Relaxed structures: amorphous SiO2/HfO2 with an oxide layer of 75% Ta and 25% Rb

Each slab has the added oxide between SiO2 below and HfO2 above. Learned potentials melted, quenched and relaxed it. DFT then relaxed only its middle, for up to 12 steps.

A slab (Hf24O112Rb2Si24Ta6), relaxed in r2SCAN:
168
Lattice="10.5 0 0 0 10.5 0 0 0 30" pbc="T T F"
O 0.84 8.941 5.368
O 9.098 7.178 5.611
O 3.725 9.862 5.631
O 5.346 7.885 5.687
O 6.382 10.398 5.822
O 1.665 0.791 5.935
O 8.989 4.465 5.873
O 8.192 1.866 6.028
O 2.261 3.598 6.099
O 4.191 5.452 6.064
O 6.791 5.821 6.088
Si 9.937 8.491 6.147
Si 2.143 9.735 6.072
O 8.937 9.77 6.237
Si 5.168 9.394 6.255
Si 8.383 5.905 6.357
Si 7.77 0.373 6.536
Si 5.375 6.476 6.486
Si 1.586 2.216 6.697
Si 9.028 3.075 6.725
O 0.037 2.566 6.903
Si 2.922 4.879 6.891
O 1.899 6.135 7.13
O 2.336 8.826 7.434
O 10.449 7.977 7.602
Si 1.474 7.513 7.91
O 5.347 9.317 7.884
O 8.534 5.994 7.982
O 7.542 0.557 8.132
O 2.355 1.893 8.084
O 5.153 6.781 8.083
O 8.458 3.424 8.223
O 3.437 4.273 8.322
Si 5.214 8.133 8.998
Si 2.932 2.97 9.137
Si 8.52 4.809 9.093
O 1.63 7.142 9.472
Si 7.718 0.715 9.743
O 3.909 8.586 9.837
O 4.038 2.169 10.027
O 9.886 4.83 9.994
O 9.283 0.411 10.054
O 1.757 3.397 10.149
O 6.348 7.865 10.052
O 7.341 5.144 10.15
O 7.307 2.154 10.472
O 0.63 9.184 10.645
O 6.874 10.129 10.582
Si 1.261 7.72 10.928
Si 10.349 10.493 11.174
Si 3.787 8.923 11.398
O 0.722 1.317 11.479
Si 3.965 1.54 11.533
Si 6.792 8.71 11.458
Si 1.425 2.765 11.599
Si 10.18 5.13 11.563
Si 7.479 5.957 11.562
O 3.462 10.489 11.614
O 0.429 6.575 11.719
O 7.965 7.513 11.662
O 2.536 8.025 11.909
Si 6.893 2.192 12.073
O 5.417 1.545 12.169
O 5.133 8.434 12.201
O 2.844 2.43 12.338
O 0.521 3.925 12.281
O 8.76 5.244 12.336
O 6.05 5.908 12.297
O 9.8 9.99 12.622
O 8.076 1.379 12.804
O 7.226 9.412 12.929
O 6.793 3.48 13.065
Si 8.384 10.403 13.336
Ta 5.173 6.76 13.79
O 3.365 7.118 14.523
O 5.175 5.066 14.682
Rb 9.047 7.26 14.689
O 6.345 7.556 14.773
Rb 1.527 10.088 14.761
O 5.198 2.069 14.859
O 8.679 10.362 14.908
Ta 6.375 3.597 14.961
O 7.977 2.523 15.557
O 7.706 4.964 15.779
O 2.492 1.861 16.056
O 2.743 4.485 16.101
Ta 2.978 6.303 16.203
Ta 8.532 0.946 16.526
Ta 4.29 1.851 16.549
O 10.38 3.642 16.502
O 1.356 6.993 16.793
O 5.661 3.328 16.934
O 10.252 0.383 17.033
O 4.6 0.181 17.204
Ta 8.691 4.145 17.161
O 4.486 6.715 17.193
O 7.237 0.066 17.371
Hf 1.638 3.26 17.36
O 8.488 2.4 18.047
O 9.537 5.489 18.218
O 3.644 2.711 18.271
O 7.115 4.949 18.56
O 1.747 4.985 18.596
O 7.093 8.4 18.582
O 1.357 1.663 18.694
Hf 5.864 6.788 18.726
O 9.817 8.515 18.661
O 1.803 8.769 18.693
Hf 0.572 6.9 18.819
Hf 5.795 10.125 18.887
Hf 0.411 10.305 18.856
Hf 5.535 3.506 19.109
O 6.268 1.622 19.217
O 4.705 8.279 19.444
O 4.641 5.404 19.517
O 4.042 0.128 19.96
O 9.319 0.119 20.023
Hf 2.798 1.746 20.2
Hf 8.137 1.819 20.18
Hf 8.358 8.544 20.159
O 9.351 3.383 20.322
Hf 2.861 4.912 20.304
Hf 8.435 5.121 20.274
Hf 3.001 8.861 20.259
O 9.634 6.786 20.436
O 1.944 6.875 20.52
O 4.147 3.231 20.596
O 6.978 6.823 20.613
O 6.909 10.126 20.648
O 6.874 3.542 20.721
O 1.593 10.42 20.7
O 1.637 3.374 20.779
O 8.063 1.634 22.343
O 8.066 5.12 22.343
O 8.061 8.622 22.342
O 2.815 1.623 22.352
O 2.817 5.129 22.35
O 2.813 8.625 22.351
O 0.289 1.627 22.538
O 5.537 1.627 22.538
O 0.292 5.128 22.542
O 5.54 5.126 22.536
O 0.287 8.627 22.537
O 5.535 8.627 22.539
Hf 1.409 3.377 22.834
Hf 6.66 3.377 22.829
Hf 1.408 6.878 22.835
Hf 6.655 6.877 22.825
Hf 1.406 10.377 22.833
Hf 6.652 10.377 22.826
Hf 4.074 1.625 23.933
Hf 9.321 1.626 23.927
Hf 4.077 5.125 23.931
Hf 9.321 5.124 23.929
Hf 4.071 8.625 23.934
Hf 9.319 8.625 23.926
O 2.785 3.378 24.303
O 8.032 3.379 24.304
O 2.783 6.878 24.307
O 8.031 6.874 24.295
O 2.78 10.375 24.305
O 8.029 10.378 24.291
O 5.227 3.376 24.356
O 10.474 3.375 24.357
O 5.225 6.875 24.355
O 10.471 6.878 24.359
O 5.223 10.377 24.358
O 10.47 10.376 24.355

A slab (Hf24O112Rb2Si24Ta6), relaxed in r2SCAN:
168
Lattice="10.5 0 0 0 10.5 0 0 0 30" pbc="T T F"
O 9.739 0.756 5.374
O 1.187 9.284 5.504
O 9.006 8.667 5.702
O 8.738 3.546 5.801
O 8.251 6.157 5.785
Si 10.173 9.781 5.96
O 3.973 8.956 6.103
O 6.047 0.08 6.219
O 2.245 6.961 6.161
Si 9.345 2.083 6.285
O 5.645 2.652 6.311
O 3.972 4.904 6.31
O 6.487 8.022 6.372
Si 2.411 8.58 6.375
Si 8.047 7.609 6.499
Si 8.325 4.835 6.723
O 3.032 2.526 6.828
Si 5.438 9.182 6.778
Si 4.377 3.445 6.942
Si 6.451 1.424 7.023
O 0.265 2.458 6.951
O 8.058 1.578 7.145
Si 2.793 5.747 7.089
Si 1.647 2.975 7.583
O 1.712 4.614 7.561
O 6.914 4.845 7.569
O 10.213 9.863 7.581
O 9.506 5.06 7.835
O 2.159 9.079 7.911
O 8.411 7.379 8.108
O 3.34 6.514 8.402
O 5.422 9.258 8.422
O 4.755 3.789 8.502
O 0.404 7.352 8.505
Si 0.667 8.96 8.525
O 5.941 1.275 8.556
Si 9.608 6.411 8.733
O 1.731 2.239 9.012
Si 6.05 4.673 8.95
Si 5.589 0.001 9.441
Si 3.552 5.825 9.872
O 5.223 5.815 9.875
O 6.964 3.976 10.061
O 1.095 9.088 10.147
O 0.447 4.331 10.238
O 4.344 0.654 10.272
Si 1.708 3.315 10.301
O 2.99 4.333 10.269
O 9.217 6.143 10.271
O 6.722 10.018 10.525
O 2.677 6.809 10.816
Si 2.173 8.322 11.164
Si 9.896 5.022 11.259
O 3.661 9.01 11.302
O 7.207 1.849 11.47
Si 7.326 3.444 11.547
O 1.456 2.455 11.611
Si 4.007 0.03 11.722
O 8.853 3.897 11.768
Si 6.886 0.362 11.928
Rb 5.946 7.474 12.443
O 0.071 0.289 12.487
O 10.473 5.781 12.544
O 5.392 0.143 12.608
O 2.819 0.627 12.576
Si 1.331 1.301 12.734
O 1.599 8.381 12.651
O 6.398 3.899 12.791
O 7.969 10.366 12.973
O 9.457 8.395 13.424
Si 9.5 10.005 13.489
O 7.882 5.86 13.81
O 1.195 1.979 14.173
Ta 9.629 6.487 14.155
Si 1.995 8.494 14.234
O 3.494 7.954 14.493
Ta 6.495 4.619 14.613
O 5.299 5.955 14.742
O 1.819 9.973 14.849
O 0.893 7.472 14.944
O 9.766 0.164 14.965
Rb 4.62 0.302 15.325
O 10.055 5.062 15.305
O 5.074 3.336 15.421
Ta 0.793 1.073 15.846
O 8.876 7.395 15.84
O 2.843 5.19 16.029
O 7.64 4.319 16.064
Hf 3.997 6.951 16.206
O 5.878 8.016 16.327
O 2.543 2.211 16.479
O 10.213 2.429 16.625
Ta 3.717 3.685 16.651
Hf 0.353 8.003 16.876
Hf 9.493 4.253 17.07
Ta 7.54 7.909 17.117
O 2.444 8.013 17.127
O 0.97 10.255 17.314
O 4.883 5.493 17.409
O 6.099 0.143 17.542
O 9.183 9.104 17.492
O 10.459 6.155 17.636
O 7.5 6.354 18.145
O 4.481 3.282 18.476
O 7.768 3.661 18.645
O 4.304 8.531 18.732
Hf 6.092 4.787 18.799
O 0.355 4.011 18.905
O 7.224 8.786 18.872
Hf 2.388 9.487 18.861
O 0.665 8.224 19.02
Ta 5.618 10.025 19.132
Hf 9.821 9.909 19.244
O 3.793 0.524 19.258
O 9.107 1.253 19.514
Hf 0.543 6.036 19.558
O 1.039 0.452 19.767
O 2.538 6.117 19.983
O 6.096 1.056 20.24
Hf 4.229 2.257 20.236
Hf 0.505 2.407 20.209
O 5.856 6.212 20.189
Hf 7.702 2.434 20.27
O 9.255 6.264 20.34
Hf 4.052 7.306 20.4
Hf 7.641 7.399 20.369
O 2.4 3.026 20.672
O 5.868 3.566 20.652
O 2.665 8.811 20.734
O 5.825 8.748 20.849
O 9.056 8.957 20.76
O 9.359 3.383 20.908
O 0.598 2.283 22.427
O 4.123 2.283 22.429
O 7.611 2.281 22.432
O 0.613 7.533 22.425
O 4.133 7.535 22.422
O 7.623 7.532 22.427
O 0.616 4.808 22.625
O 4.121 4.81 22.625
O 7.617 4.811 22.631
O 0.614 10.061 22.618
O 4.119 10.062 22.616
O 7.617 10.062 22.624
Hf 2.366 3.702 22.909
Hf 5.869 3.697 22.918
Hf 9.363 3.696 22.915
Hf 5.869 8.948 22.906
Hf 9.365 8.947 22.908
Hf 2.367 8.952 22.902
Hf 0.61 1.034 24.009
Hf 4.115 1.033 24.01
Hf 7.613 1.034 24.017
Hf 0.619 6.286 24.011
Hf 4.124 6.288 24.01
Hf 7.622 6.288 24.017
O 2.358 2.333 24.377
O 5.863 2.33 24.395
O 9.357 2.331 24.393
O 2.37 5.146 24.433
O 5.868 5.142 24.442
O 9.372 5.14 24.439
O 2.374 7.586 24.374
O 5.874 7.584 24.385
O 9.37 7.583 24.387
O 2.364 10.393 24.427
O 5.861 10.388 24.433
O 9.366 10.388 24.435

A slab (Hf24O112Rb2Si24Ta6), relaxed in r2SCAN:
168
Lattice="10.5 0 0 0 10.5 0 0 0 30" pbc="T T F"
O 8.508 2.124 5.504
O 8 7.351 5.514
O 0.157 7.94 5.471
O 2.84 7.321 5.554
O 0.565 1.267 5.658
O 5.884 2.443 5.743
O 5.411 6.386 5.719
O 2.162 9.77 5.668
O 3.276 1.653 5.874
O 7.429 4.682 5.872
O 9.048 9.944 5.869
Si 9.534 1 6.136
Si 1.643 8.293 6.051
Si 9.2 8.319 6.12
Si 7.337 3.072 6.177
Si 6.974 6.236 6.19
Si 1.981 0.748 6.283
Si 3.934 6.487 6.413
O 3.195 5.057 6.638
Si 4.66 1.943 6.693
O 4.979 0.571 7.509
O 1.437 8.235 7.648
O 9.583 1.3 7.74
O 9.196 7.953 7.723
O 7.467 2.858 7.785
O 4.41 3.12 7.782
O 7.012 6.582 7.791
O 1.915 0.639 7.929
Si 3.121 4.091 7.926
O 4.149 7.168 7.855
O 1.792 3.168 8.058
O 7.395 0.229 8.355
Si 8.22 1.629 8.543
Si 2.817 8.101 8.642
Si 5.835 0.018 8.762
Si 8.152 7.243 8.752
Si 1.863 1.843 9.02
O 5.62 8.972 8.996
O 3.543 4.82 9.327
O 3.186 9.407 9.395
O 8.953 6.01 9.607
O 2.345 7.026 9.825
O 5.598 0.992 10.047
O 8.753 1.974 9.965
O 7.457 7.871 10.095
Si 3.498 6.049 10.376
Si 5.899 8.263 10.418
O 1.838 1.791 10.535
O 4.873 6.976 10.722
O 0.37 4.891 11.049
Si 9.287 5.349 11.054
Si 8.554 2.359 11.489
O 8.431 3.99 11.492
Rb 1.575 9.768 11.501
Si 5.951 0.619 11.581
O 5.926 9.451 11.583
O 2.941 5.367 11.781
O 7.343 1.4 12.012
O 9.916 1.837 12.185
Si 1.447 4.896 12.262
O 9.142 6.38 12.332
O 4.866 1.275 12.567
O 1.365 3.478 13.065
O 1.004 6.043 13.349
Si 0.395 2.207 13.405
Si 9.941 6.373 13.764
O 1.226 0.942 13.921
Rb 3.716 7.369 13.925
Si 4.698 1.196 14.182
O 6.896 7.944 14.166
O 3.859 10.285 14.331
O 9.776 2.61 14.56
O 9.991 7.769 14.584
O 9.325 5.221 14.731
O 3.527 2.167 14.85
O 6.15 1.412 14.855
Ta 2.366 0.397 15.487
Si 9.79 3.924 15.6
O 6.317 5.746 15.745
O 1.388 9.283 15.719
O 9.191 10.39 15.676
Hf 7.907 1.503 15.788
O 3.45 5.359 15.929
Ta 6.739 7.66 15.866
O 0.789 4.175 16.073
Ta 10.052 8.878 16.18
Hf 2.693 3.513 16.294
O 6.173 9.513 16.355
O 8.608 3.327 16.549
O 1.692 1.668 16.713
O 8.478 7.757 16.795
O 3.715 10.492 16.843
O 4.799 3.387 16.865
O 4.864 7.463 16.949
Ta 4.996 5.432 17.017
O 7.617 1.148 17.582
Ta 4.879 9.356 17.748
O 0.096 8.844 18.07
O 2.68 3.556 18.343
O 6.812 6.026 18.372
O 2.607 6.298 18.492
O 10.162 1.088 18.721
Hf 4.701 2.61 18.787
O 10.158 3.659 18.824
O 4.733 4.833 18.828
O 6.537 8.645 18.833
O 3.042 8.851 18.779
O 5.422 0.455 18.884
Hf 8.489 2.425 18.938
O 10.134 6.522 18.873
Hf 8.174 7.324 18.967
O 6.621 3.195 19.079
Ta 1.373 7.465 19.136
Hf 1.278 2.286 19.199
O 3.157 1.349 19.383
Hf 6.372 4.98 20.244
Hf 10.009 10.282 20.25
O 8.204 0.849 20.317
Hf 10.051 4.971 20.346
Hf 3.209 5.124 20.286
Hf 6.628 10.018 20.293
Hf 2.949 10.135 20.359
O 8.199 6.054 20.504
O 1.222 8.832 20.633
O 8.437 8.795 20.558
O 1.171 0.837 20.704
O 4.617 3.429 20.741
O 1.346 3.637 20.744
O 1.384 6.25 20.656
O 8.475 3.559 20.76
O 4.794 6.138 20.849
O 4.77 9.305 20.845
O 3.045 4.733 22.42
O 6.542 4.739 22.418
O 10.043 4.734 22.415
O 3.045 9.981 22.419
O 6.543 9.988 22.416
O 10.04 9.984 22.416
O 3.042 2.204 22.612
O 6.542 2.211 22.61
O 10.043 2.207 22.612
O 3.042 7.454 22.613
O 6.542 7.461 22.616
O 10.043 7.456 22.607
Hf 1.294 3.321 22.901
Hf 4.792 3.324 22.901
Hf 8.293 3.325 22.898
Hf 1.293 8.57 22.898
Hf 4.791 8.573 22.903
Hf 8.293 8.575 22.899
Hf 3.042 0.734 24.003
Hf 6.542 0.738 24
Hf 10.041 0.736 24.001
Hf 3.042 5.984 24.005
Hf 6.542 5.988 24.004
Hf 10.042 5.987 23.999
O 1.292 1.882 24.43
O 4.792 1.884 24.427
O 8.291 1.885 24.425
O 1.292 4.691 24.372
O 4.793 4.692 24.376
O 8.293 4.693 24.372
O 1.29 7.133 24.427
O 4.79 7.134 24.431
O 8.295 7.135 24.426
O 1.291 9.94 24.37
O 4.794 9.942 24.376
O 8.293 9.943 24.374

A slab (Hf24O112Rb2Si24Ta6), relaxed in r2SCAN:
168
Lattice="10.5 0 0 0 10.5 0 0 0 30" pbc="T T F"
O 2.934 7.616 5.268
O 2.021 5.082 5.421
O 2.283 10.496 5.636
O 10.009 3.853 5.786
O 4.697 5.555 5.826
O 1.854 2.555 6.041
O 7.084 4.106 6.042
Si 3.159 6.142 5.951
Si 2.674 8.983 6.149
Si 1.091 3.98 6.219
O 6.705 0.15 6.4
Si 2.622 1.268 6.619
O 4.266 1.364 6.607
Si 8.585 3.684 6.633
O 9.384 10.019 6.596
Si 6.032 5.204 6.716
O 4.204 9.258 6.727
Si 5.177 0.056 7.006
O 8.49 2.088 6.976
O 6.965 6.523 6.969
O 1.292 8.655 6.981
Si 8.154 0.487 7.127
O 9.471 7.399 7.199
Si 10.236 8.835 7.392
O 2.877 6.383 7.539
O 1.141 4.42 7.786
O 8.774 4.814 7.813
Si 8.352 6.4 7.832
O 2.164 1.002 8.179
O 5.543 4.683 8.189
Si 2.068 5.465 8.602
O 5.476 10.496 8.569
O 8.065 0.122 8.705
O 10.206 9.215 8.973
O 7.956 6.903 9.303
O 3.25 4.737 9.471
Si 4.85 5.035 9.588
O 1.059 6.155 9.689
Si 2.519 0.676 9.763
Si 9.087 10.096 9.834
O 5.061 6.627 9.852
Si 5.36 0.306 10.109
O 3.989 1.153 10.228
O 2.508 9.607 10.22
O 5.628 4.057 10.614
O 9.412 0.918 10.7
O 6.412 1.361 10.703
O 1.541 1.509 10.701
Si 8.128 7.436 10.81
O 5.508 9.338 10.761
O 8.437 9.028 10.853
Si 5.272 7.743 11.016
Si 0.535 6.521 11.187
Si 6.293 2.819 11.425
O 9.419 6.643 11.364
O 1.17 7.93 11.61
O 7.88 3.062 11.706
O 6.73 7.271 11.65
O 3.832 7.777 11.749
Si 2.545 8.789 11.651
Si 9.173 2.071 11.834
O 10.465 3.077 11.786
Si 1.478 2.453 12.01
O 2.816 3.344 12.131
O 0.918 5.474 12.376
O 5.37 2.682 12.744
O 2.468 9.623 13.018
Si 4.041 3.545 13.217
O 9.104 1.311 13.279
O 4.379 5.114 13.333
O 1.319 1.743 13.453
Ta 0.2 5.438 14.129
O 8.779 5.687 14.233
O 0.423 7.212 14.591
Ta 10.406 1.517 14.722
O 3.654 2.955 14.665
O 3.199 7.363 14.709
Rb 8.41 8.579 14.716
Hf 1.82 8.698 14.704
O 9.725 3.459 14.833
O 0.231 10.159 14.976
Hf 4.55 6.041 15.095
O 1.456 4.642 15.213
O 5.932 7.487 15.321
O 6.181 4.536 15.365
Ta 8.062 4.375 15.475
Rb 5.043 0.417 15.75
O 1.403 1.755 16.17
Hf 2.615 3.372 16.305
O 9.476 1.239 16.461
O 7.54 2.75 16.519
O 2.213 9.508 16.464
O 3.532 5.206 16.704
Si 5.943 7.695 16.954
O 8.293 5.237 17.059
O 4.495 2.747 17.245
Ta 0.687 10.49 17.221
O 4.575 8.532 17.306
O 5.708 6.12 17.437
O 7.216 8.574 17.364
O 9.873 9.248 17.424
Hf 5.989 4.055 17.52
Ta 8.739 2.07 18.107
O 3.802 0.466 18.359
O 2.243 3.609 18.482
O 2.094 7.272 18.59
O 0.087 1.241 18.676
Hf 3.372 5.698 18.736
O 8.062 0.556 18.807
O 7.367 3.397 18.832
O 9.895 3.669 18.771
O 9.861 6.947 18.889
Hf 8.57 8.701 18.943
Ta 3.492 9.068 18.857
O 1.657 9.972 18.889
Hf 3.732 2.225 19.154
Hf 8.676 5.317 19.254
O 4.863 4.177 19.435
O 7.436 6.99 19.355
O 4.435 7.2 19.407
O 5.052 9.564 19.954
Hf 0.814 3.638 20.264
Hf 0.89 7.232 20.255
O 10.244 8.971 20.294
O 2.268 5.347 20.456
Hf 5.99 7.689 20.54
Hf 0.54 0.309 20.557
O 2.141 1.957 20.563
O 2.704 8.6 20.726
O 7.449 9.318 20.72
O 4.716 1.832 20.836
O 10.158 5.345 20.805
O 7.6 4.812 20.918
O 10.022 2.042 21.026
Hf 5.825 3.975 21.453
Hf 5.907 0.219 21.552
O 4.983 5.952 21.655
O 6.877 2.242 21.846
O 7.373 7.158 22.065
O 5.343 8.657 22.235
O 1.816 10.466 22.233
O 1.452 3.821 22.358
O 1.67 7.081 22.373
O 9.827 10.441 22.357
Hf 3.028 1.829 22.495
Hf 8.633 1.686 22.647
O 4.076 3.648 22.648
Hf 8.666 5.509 22.613
O 9.713 7.299 22.611
Hf 2.97 5.442 22.673
Hf 3.259 8.866 22.682
O 4.254 0.29 22.92
O 9.322 3.605 22.852
O 7.326 0.102 23.016
Hf 8.329 8.809 23.018
O 6.757 5.022 23.392
Hf 5.884 6.886 23.471
O 3.889 7.032 23.733
Hf 0.635 0.039 23.946
Hf 0.459 3.654 24.052
Hf 0.573 7.192 24.072
O 1.847 1.871 24.158
O 9.843 1.689 24.34
O 1.928 8.917 24.312
O 1.839 5.296 24.381
O 9.863 5.48 24.393
O 7.159 8.012 24.423
O 9.901 8.949 24.497

A slab (Hf24O112Rb2Si24Ta6), relaxed in r2SCAN:
168
Lattice="10.5 0 0 0 10.5 0 0 0 30" pbc="T T F"
O 0.076 7.246 5.267
O 2.615 6.814 5.443
O 3.907 4.44 5.847
O 7.717 6.801 5.796
O 5.443 2.107 5.934
O 1.752 9.341 5.909
O 6.523 4.466 5.984
Si 1.427 7.761 6.018
O 3.986 0.092 6.093
O 5.176 6.732 6.085
Si 9.23 7.217 6.196
Si 3.738 6.014 6.275
O 6.92 10.473 6.279
Si 5.208 3.607 6.41
O 9.103 8.836 6.382
Si 5.449 0.635 6.613
Si 6.545 5.991 6.552
Si 2.524 10.424 6.84
Si 8.323 10.082 7.05
O 1.488 1.186 7.066
O 9.539 5.99 7.24
O 9.348 0.839 7.252
O 10.342 3.313 7.28
O 1.266 7.563 7.635
Si 0.108 1.765 7.761
O 3.376 6.123 7.86
O 5.057 3.62 8.027
Si 10.142 4.735 8.061
O 5.37 0.556 8.232
O 6.45 5.825 8.203
O 2.964 9.984 8.359
O 7.96 9.428 8.476
Si 2.001 6.512 8.631
O 1.083 5.178 8.671
Si 5.653 4.68 9.09
Si 4.172 0.146 9.238
O 9.14 4.487 9.31
O 0.188 1.748 9.382
O 3.54 1.382 10.036
O 2.325 7.189 10.02
O 6.628 3.862 10.063
O 4.455 5.18 10.091
Si 7.871 9.163 10.109
Rb 1.137 9.769 10.137
O 4.682 9.613 10.298
O 6.679 8.133 10.569
O 9.344 8.613 10.665
O 7.565 0.091 10.796
Si 9.505 4.75 10.873
Si 0.197 2.152 10.994
O 10.114 6.213 11.001
O 0.206 3.733 11.222
Si 5.375 8.721 11.453
O 1.523 1.526 11.623
Si 3.145 1.693 11.602
Si 4.129 4.693 11.627
Si 2.624 7.15 11.625
O 9.454 1.487 11.724
Si 6.837 3.843 11.677
O 3.537 3.228 11.767
Si 10.079 7.61 11.774
O 8.265 4.584 11.884
O 4.057 7.838 11.874
Si 7.933 1.026 12.086
O 6.93 2.301 12.087
O 1.2 7.842 12.125
O 2.924 5.654 12.174
O 5.597 4.66 12.358
O 3.75 0.657 12.637
O 5.978 9.313 12.779
O 9.198 7.684 13.074
O 7.901 0.346 13.521
O 2.211 9.611 14.304
Ta 3.622 0.519 14.638
O 2.686 2.222 14.57
Ta 6.581 9.819 14.637
Si 9.01 7.542 14.69
O 5.471 1.311 14.808
O 7.356 3.502 15.034
O 8.947 5.963 14.992
O 7.586 8.243 15.018
O 4.826 9.442 15.171
O 0.016 3.493 15.377
O 10.263 8.286 15.376
Ta 8.931 4.273 15.903
Ta 1.178 9.526 15.889
O 0.154 0.561 16.127
Hf 1.403 2.174 16.094
O 7.285 0.217 16.201
Ta 6.785 2.061 16.171
O 2.703 0.466 16.36
Rb 2.96 5.886 16.626
O 8.394 2.609 17.179
O 1.866 8.491 17.265
O 5.602 2.645 17.423
O 2.054 3.344 17.482
O 9.066 4.994 17.571
O 0.29 2.126 18.974
O 3.753 7.287 19.041
Hf 9.1 3.484 19.05
O 3.628 4.58 19.116
O 7.158 7.226 19.075
O 0.086 7.328 19.118
O 0.092 9.798 19.12
O 3.539 2.085 19.224
O 7.095 4.206 19.235
O 0.391 4.563 19.227
O 7.143 9.739 19.158
O 3.729 9.761 19.18
Hf 5.231 3.313 19.332
Hf 1.918 8.509 19.333
Ta 1.916 3.227 19.444
Hf 5.423 8.443 19.527
Hf 8.893 8.421 19.513
O 8.698 1.757 20.276
Hf 0.094 0.686 20.515
O 5.594 1.732 20.528
Hf 3.627 0.613 20.615
Hf 7.166 5.785 20.589
Hf 3.673 5.933 20.634
Hf 0.173 5.958 20.643
Hf 7.183 0.523 20.678
O 1.937 7.045 20.814
O 1.819 1.808 20.869
O 5.446 7.027 20.941
O 8.967 4.517 20.967
O 8.868 7.038 20.953
O 1.901 9.797 21.024
O 2.012 4.465 21.081
O 5.359 4.514 21.081
O 5.401 9.739 21.129
O 8.927 9.764 21.11
O 7.169 5.649 22.737
O 0.175 5.655 22.739
O 3.658 5.656 22.74
O 0.172 0.408 22.758
O 3.663 0.408 22.758
O 7.169 0.403 22.756
O 7.17 3.121 22.942
O 0.173 8.38 22.941
O 3.669 8.38 22.941
O 7.17 8.376 22.934
O 0.17 3.126 22.951
O 3.67 3.127 22.951
Hf 1.92 4.243 23.23
Hf 5.421 4.237 23.225
Hf 8.92 4.237 23.225
Hf 1.92 9.499 23.238
Hf 5.421 9.493 23.233
Hf 8.922 9.493 23.234
Hf 0.17 1.656 24.345
Hf 3.67 1.657 24.345
Hf 7.17 1.654 24.341
Hf 0.172 6.903 24.326
Hf 3.668 6.905 24.326
Hf 7.171 6.902 24.321
O 1.919 0.361 24.721
O 5.42 0.358 24.711
O 8.92 0.356 24.713
O 1.919 5.611 24.704
O 5.418 5.609 24.691
O 8.921 5.606 24.693
O 1.92 2.805 24.764
O 5.423 2.803 24.764
O 8.917 2.801 24.763
O 5.422 8.049 24.753
O 8.919 8.046 24.751
O 1.921 8.053 24.758
